Relaxed crystal structures

LaIn (Pm-3m), relaxed in r2SCAN+rVV10:
{"group": "Pm-3m", "cell": {"a": 3.934}, "sites": [["La", "1a", 0, 0, 0], ["In", "1b", 0.5, 0.5, 0.5]]}

Yb2InGe2 (P4/mbm), relaxed in r2SCAN+rVV10:
{"group": "P4/mbm", "cell": {"a": 7.223, "c": 4.261}, "sites": [["Yb", "4g", 0.1752, 0.6752, 0], ["In", "2b", 0, 0, 0.5], ["Ge", "4h", 0.3778, 0.8778, 0.5]]}

La (Fm-3m), no spin, relaxed in r2SCAN+rVV10:
{"group": "Fm-3m", "cell": {"a": 5.223}, "sites": [["La", "4a", 0, 0, 0]]}

YIn3 (Pm-3m), relaxed in r2SCAN+rVV10:
{"group": "Pm-3m", "cell": {"a": 4.587}, "sites": [["Y", "1a", 0, 0, 0], ["In", "3c", 0, 0.5, 0.5]]}

Lu (P63/mmc), no spin, relaxed in r2SCAN+rVV10:
{"group": "P6_3/mmc", "cell": {"a": 3.484, "c": 5.415}, "sites": [["Lu", "2c", "1/3", "2/3", 0.25]]}

LaIn (Pm-3m), relaxed in PBEsol:
{"group": "Pm-3m", "cell": {"a": 3.894}, "sites": [["La", "1a", 0, 0, 0], ["In", "1b", 0.5, 0.5, 0.5]]}

La3In (Pm-3m), relaxed in r2SCAN+rVV10:
{"group": "Pm-3m", "cell": {"a": 5.039}, "sites": [["La", "3c", 0, 0.5, 0.5], ["In", "1a", 0, 0, 0]]}

La3In (Pm-3m), relaxed in PBEsol:
{"group": "Pm-3m", "cell": {"a": 4.966}, "sites": [["La", "3c", 0, 0.5, 0.5], ["In", "1a", 0, 0, 0]]}

YIn3 (Pm-3m), relaxed in PBEsol:
{"group": "Pm-3m", "cell": {"a": 4.565}, "sites": [["Y", "1a", 0, 0, 0], ["In", "3c", 0, 0.5, 0.5]]}

Y3In5 (Cmcm), relaxed in r2SCAN+rVV10:
{"group": "Cmcm", "cell": {"a": 9.832, "b": 8.01, "c": 10.327}, "sites": [["Y", "4c", 0, 0.125, 0.25], ["Y", "8e", 0.2968, 0, 0], ["In", "4c", 0, 0.5091, 0.25], ["In", "8f", 0, 0.1909, 0.5462], ["In", "8g", 0.2156, 0.7922, 0.25]]}

Ce3In (Pm-3m), relaxed in r2SCAN+rVV10:
{"group": "Pm-3m", "cell": {"a": 4.844}, "sites": [["Ce", "3c", 0, 0.5, 0.5], ["In", "1a", 0, 0, 0]]}

YIn (Pm-3m), relaxed in r2SCAN+rVV10:
{"group": "Pm-3m", "cell": {"a": 3.736}, "sites": [["Y", "1a", 0, 0, 0], ["In", "1b", 0.5, 0.5, 0.5]]}

Lu5In4 (P63/mcm), relaxed in r2SCAN+rVV10:
{"group": "P6_3/mcm", "cell": {"a": 9.002, "c": 6.451}, "sites": [["Lu", "4d", "1/3", "2/3", 0], ["Lu", "6g", 0.2904, 0, 0.25], ["In", "2b", 0, 0, 0], ["In", "6g", 0.6276, 0, 0.25]]}

Lu5In3 (P63/mcm), relaxed in r2SCAN+rVV10:
{"group": "P6_3/mcm", "cell": {"a": 8.783, "c": 6.328}, "sites": [["Lu", "4d", "1/3", "2/3", 0], ["Lu", "6g", 0.2363, 0, 0.25], ["In", "6g", 0.5987, 0, 0.25]]}

Lu2In (P63/mmc), relaxed in r2SCAN+rVV10:
{"group": "P6_3/mmc", "cell": {"a": 5.212, "c": 6.515}, "sites": [["Lu", "2a", 0, 0, 0], ["Lu", "2c", "1/3", "2/3", 0.25], ["In", "2d", "1/3", "2/3", 0.75]]}

LuIn (Pm-3m), relaxed in r2SCAN+rVV10:
{"group": "Pm-3m", "cell": {"a": 3.649}, "sites": [["Lu", "1a", 0, 0, 0], ["In", "1b", 0.5, 0.5, 0.5]]}
